Relaxed structures: Ta(110) on HfO2(−111) (baddeleyite structure)

The metal film is strained to fit the substrate, and the learned potential PET-MAD placed it. DFT then relaxed the substrate's upper half and the film's two nearest planes, with the rest of the film rigid.

The substrate's slab alone (24 Hf and 48 O atoms), relaxed in r2SCAN+rVV10:
72
Lattice="-3.4801 6.5133 0 -9.9241 -6.5133 0 0 0 28.3221" pbc="T T F"
O -8.221 -4.924 5.5
O -4.999 1.59 5.5
O -8.753 2.442 5.941
O -2.051 2.442 5.941
O -6.738 -0.733 6.031
O -3.516 5.781 6.031
Hf -9.978 -5.011 6.378
O -9.831 -2.896 6.381
Hf -6.756 1.502 6.378
O -6.609 3.618 6.381
Hf -11.821 -2.125 6.647
Hf -5.119 -2.125 6.647
O -10.458 -0.54 6.684
O -3.756 -0.539 6.684
Hf -8.52 -1.416 6.925
Hf -10.348 1.513 6.936
Hf -3.646 1.513 6.936
Hf -5.298 5.097 6.925
O -7.07 -2.853 7.435
O -3.848 3.661 7.435
O -8.352 0.548 7.64
O -1.65 0.548 7.64
O -8.807 -5.068 7.983
O -5.585 1.445 7.983
O -11.586 -2.422 8.615
O -4.884 -2.422 8.615
O -8.805 -1.725 8.985
O -5.583 4.788 8.985
O -10.072 1.727 9.221
O -3.37 1.727 9.221
Hf -6.836 -2.6 9.527
Hf -3.614 3.913 9.527
O -6.632 -0.571 9.63
O -3.41 5.942 9.63
Hf -8.576 0.315 9.787
Hf -1.874 0.315 9.787
Hf -8.566 -5.53 9.957
Hf -5.344 0.984 9.957
O -10.512 -4.62 10.105
O -7.29 1.894 10.105
Hf -10.323 -2.583 10.23
Hf -7.101 3.931 10.23
O -10.528 -0.429 10.524
O -3.826 -0.429 10.524
O -8.339 -3.482 10.762
O -5.117 3.032 10.762
O -5.562 -2.775 11.138
O -2.34 3.739 11.138
O -8.329 -0.135 11.766
O -1.627 -0.135 11.766
O -8.781 -5.76 12.1
O -5.559 0.753 12.1
O -10.073 -2.35 12.325
O -6.851 4.163 12.325
Hf -8.617 -3.79 12.814
Hf -10.265 -0.206 12.821
Hf -3.563 -0.206 12.821
Hf -5.395 2.723 12.814
Hf -5.32 -3.08 13.105
O -10.161 1.847 13.067
O -3.459 1.847 13.067
Hf -2.098 3.433 13.105
O -7.309 -2.311 13.366
Hf -7.156 -0.193 13.368
Hf -0.454 -0.193 13.368
O -4.087 4.203 13.366
O -10.399 -4.479 13.71
O -7.177 2.035 13.71
O -11.867 -1.132 13.814
O -5.165 -1.132 13.814
O -8.912 -0.279 14.253
O -2.21 -0.279 14.253

The strained film alone (44 Ta atoms), relaxed in r2SCAN+rVV10:
44
Lattice="-3.4801 6.5133 0 -9.9241 -6.5133 0 0 0 28.3221" pbc="T T F"
Ta -8.825 -4.351 16.551
Ta -6.434 -1.982 16.551
Ta -9.188 -1.39 16.551
Ta -11.941 -0.798 16.551
Ta -1.291 -0.206 16.551
Ta -4.044 0.386 16.551
Ta -6.798 0.978 16.551
Ta -9.551 1.57 16.551
Ta -1.654 2.754 16.551
Ta -4.407 3.347 16.551
Ta -7.161 3.939 16.551
Ta -10.019 -5.537 18.729
Ta -7.629 -3.168 18.729
Ta -10.383 -2.576 18.729
Ta -2.485 -1.392 18.729
Ta -5.239 -0.8 18.729
Ta -7.992 -0.208 18.729
Ta -10.746 0.384 18.729
Ta -2.849 1.568 18.729
Ta -5.602 2.161 18.729
Ta -8.356 2.753 18.729
Ta -3.212 4.529 18.729
Ta -8.823 -4.354 21.004
Ta -6.433 -1.985 21.004
Ta -9.186 -1.393 21.004
Ta -11.94 -0.801 21.004
Ta -1.289 -0.209 21.004
Ta -4.043 0.383 21.004
Ta -6.796 0.975 21.004
Ta -9.55 1.568 21.004
Ta -1.652 2.752 21.004
Ta -4.406 3.344 21.004
Ta -7.159 3.936 21.004
Ta -10.018 -5.538 23.334
Ta -7.628 -3.169 23.334
Ta -10.382 -2.577 23.334
Ta -2.484 -1.393 23.334
Ta -5.238 -0.801 23.334
Ta -7.991 -0.209 23.334
Ta -10.745 0.383 23.334
Ta -2.848 1.567 23.334
Ta -5.601 2.16 23.334
Ta -8.355 2.752 23.334
Ta -3.211 4.528 23.334
